Relaxed crystal structures

PtAl5 (I4/mcm), relaxed in r2SCAN:
{"group": "I4/mcm", "cell": {"a": 6.359, "c": 9.966}, "sites": [["Pt", "4a", 0, 0, 0.25], ["Al", "4c", 0, 0, 0], ["Al", "16l", 0.1488, 0.6488, 0.1415]]}

PtAl5 (Cmmm), relaxed in r2SCAN:
{"group": "Cmmm", "cell": {"a": 3.917, "b": 11.897, "c": 3.93}, "sites": [["Al", "2a", 0, 0, 0], ["Al", "4i", 0, 0.3348, 0], ["Al", "4j", 0, 0.1615, 0.5], ["Pt", "2c", 0.5, 0, 0.5]]}

CaAl5 (P6/mmm), relaxed in r2SCAN:
{"group": "P6/mmm", "cell": {"a": 5.595, "c": 4.358}, "sites": [["Ca", "1a", 0, 0, 0], ["Al", "2c", "1/3", "2/3", 0], ["Al", "3g", 0.5, 0, 0.5]]}

LaAl5 (P6/mmm), relaxed in r2SCAN:
{"group": "P6/mmm", "cell": {"a": 5.653, "c": 4.332}, "sites": [["La", "1a", 0, 0, 0], ["Al", "2c", "1/3", "2/3", 0], ["Al", "3g", 0.5, 0, 0.5]]}

CuAl5 (P4/mmm), relaxed in r2SCAN:
{"group": "P4/mmm", "cell": {"a": 2.811, "c": 11.418}, "sites": [["Cu", "1a", 0, 0, 0], ["Al", "1d", 0.5, 0.5, 0.5], ["Al", "2g", 0, 0, 0.3246], ["Al", "2h", 0.5, 0.5, 0.1456]]}

CuAl5 (Cmcm), relaxed in r2SCAN:
{"group": "Cmcm", "cell": {"a": 4.018, "b": 23.593, "c": 4.032}, "sites": [["Cu", "4c", 0, 0.3109, 0.25], ["Al", "4c", 0, 0.75, 0.25], ["Al", "4c", 0, 0.8728, 0.25], ["Al", "4c", 0, 0.6278, 0.25], ["Al", "4c", 0, 0.4586, 0.25], ["Al", "4c", 0, 0.0439, 0.25]]}

Al5Si (P4/mmm), relaxed in r2SCAN:
{"group": "P4/mmm", "cell": {"a": 2.816, "c": 11.747}, "sites": [["Si", "1a", 0, 0, 0], ["Al", "1d", 0.5, 0.5, 0.5], ["Al", "2g", 0, 0, 0.3292], ["Al", "2h", 0.5, 0.5, 0.1585]]}
